Relaxed structures: Pm-3m NiAl(110) on Pm-3m HfRu(110)

4 cells of NiAl(110) on 3 of HfRu(110), with [001] along [1-11]; the film is strained by −2.4% and −2.4% in the plane and +1.5% along its normal. The learned potential PET-MAD placed the film on the substrate, for up to three pairs of terminations. DFT then relaxed up to 6 Å on each side of the interface, with the rest of the substrate held and the rest of the film rigid, and the same atoms of each slab alone.

The interface (24 Al, 18 Hf, 24 Ni and 18 Ru atoms), relaxed in r2SCAN+rVV10:
84
Lattice="3.2194 4.553 0 -6.4389 4.553 0 0 0 38.4" pbc="T T F"
Hf -3.214 2.275 7.175
Hf 0.005 2.275 7.175
Hf -3.214 6.828 7.175
Ru -4.824 4.545 7.399
Ru -1.604 4.545 7.399
Ru 1.615 4.545 7.399
Ru -1.609 2.274 9.516
Hf -6.435 4.551 9.467
Hf -3.216 4.551 9.467
Hf 0.004 4.551 9.467
Ru -4.829 6.827 9.516
Ru -1.609 6.827 9.516
Hf -3.219 2.276 11.801
Hf 0 2.276 11.801
Ru -4.829 4.553 11.801
Ru -1.61 4.553 11.801
Ru 1.61 4.553 11.801
Hf -3.219 6.829 11.801
Hf 0 0 14.07
Ru -1.606 2.275 14.066
Ru 1.61 2.277 14.076
Hf 0.001 4.546 14.064
Hf -3.22 4.56 14.064
Ru -1.613 6.831 14.066
Hf -3.22 2.277 16.331
Ru -4.837 4.545 16.345
Ru -1.609 4.553 16.323
Ru 1.618 4.561 16.345
Hf 0.014 2.275 16.39
Hf -3.233 6.832 16.39
Ru -1.582 2.301 18.58
Hf -3.22 4.465 18.588
Hf 0.004 4.642 18.588
Ru -1.635 6.806 18.579
Hf 0.001 0.001 18.714
Ru -4.828 6.828 18.678
Al -0.008 3.262 20.944
Al -4.8 3.398 20.916
Al 1.572 5.708 20.916
Al -3.221 5.844 20.944
Ni -2.4 3.482 20.977
Ni 2.363 3.478 21.035
Ni -5.591 5.628 21.037
Ni -0.828 5.622 20.976
Ni -0.819 2.269 23.017
Ni -4.003 4.549 22.974
Al -1.614 4.552 23.015
Ni 0.775 4.556 22.974
Al 3.216 4.552 23.028
Ni -2.408 6.836 23.017
Al -0.004 6.829 22.986
Al 1.606 2.276 23.05
Ni 0.792 1.141 25.078
Al -4.826 3.417 25.061
Ni -2.423 3.414 25.052
Al -0.004 3.416 25.065
Al -3.222 5.689 25.065
Ni -0.804 5.69 25.052
Al 1.6 5.687 25.061
Ni -4.018 7.963 25.079
Ni -0.808 2.276 27.128
Al 1.606 2.276 27.12
Ni -4.028 4.552 27.128
Al -1.614 4.552 27.12
Ni 0.801 4.552 27.128
Al 3.216 4.552 27.12
Ni -2.418 6.829 27.128
Al -0.004 6.829 27.12
Ni 0.8 1.138 29.127
Ni -2.419 3.415 29.127
Ni 2.41 3.415 29.127
Ni -0.81 5.691 29.127
Al -0.005 3.415 29.174
Al -3.224 5.691 29.174
Al 1.605 5.691 29.174
Al -1.615 7.968 29.174
Ni -0.809 2.277 31.124
Ni -4.028 4.554 31.124
Ni 0.801 4.554 31.124
Ni -2.418 6.83 31.124
Al -0.004 0.002 31.295
Al -3.223 2.279 31.295
Al 1.606 2.279 31.295
Al -1.614 4.555 31.295

The strained slab of Pm-3m NiAl(110) alone (24 Al and 24 Ni atoms), relaxed in r2SCAN+rVV10:
48
Lattice="3.2194 4.553 0 -6.4389 4.553 0 0 0 24" pbc="T T F"
Al -0.006 3.416 6.742
Al -3.225 5.692 6.742
Al 1.604 5.692 6.742
Al -1.615 7.969 6.742
Ni 0.799 1.139 6.986
Ni -2.42 3.416 6.986
Ni 2.409 3.416 6.986
Ni -0.811 5.692 6.986
Ni -0.81 2.277 8.921
Al 1.604 2.277 8.913
Ni -4.03 4.554 8.921
Al -1.615 4.554 8.912
Ni 0.799 4.554 8.921
Al 3.214 4.554 8.913
Ni -2.42 6.83 8.921
Al -0.005 6.83 8.912
Ni 0.8 1.139 10.945
Ni -2.419 3.415 10.945
Ni 2.41 3.415 10.945
Ni -0.81 5.691 10.945
Al -0.005 3.415 10.964
Al -3.224 5.691 10.965
Al 1.605 5.691 10.965
Al -1.614 7.968 10.965
Ni -0.809 2.276 13.024
Al 1.605 2.276 13.015
Ni -4.028 4.553 13.024
Al -1.614 4.553 13.015
Ni 0.801 4.553 13.024
Al 3.215 4.553 13.015
Ni -2.418 6.829 13.024
Al -0.004 6.829 13.015
Ni 0.8 1.138 15.023
Ni -2.42 3.415 15.023
Ni 2.409 3.415 15.023
Ni -0.81 5.691 15.023
Al -0.005 3.415 15.07
Al -3.225 5.692 15.07
Al 1.605 5.692 15.07
Al -1.615 7.968 15.07
Ni -0.809 2.277 17.02
Ni -4.028 4.554 17.02
Ni 0.801 4.554 17.02
Ni -2.419 6.83 17.02
Al -0.004 0.003 17.191
Al -3.224 2.279 17.191
Al 1.605 2.279 17.191
Al -1.614 4.556 17.191
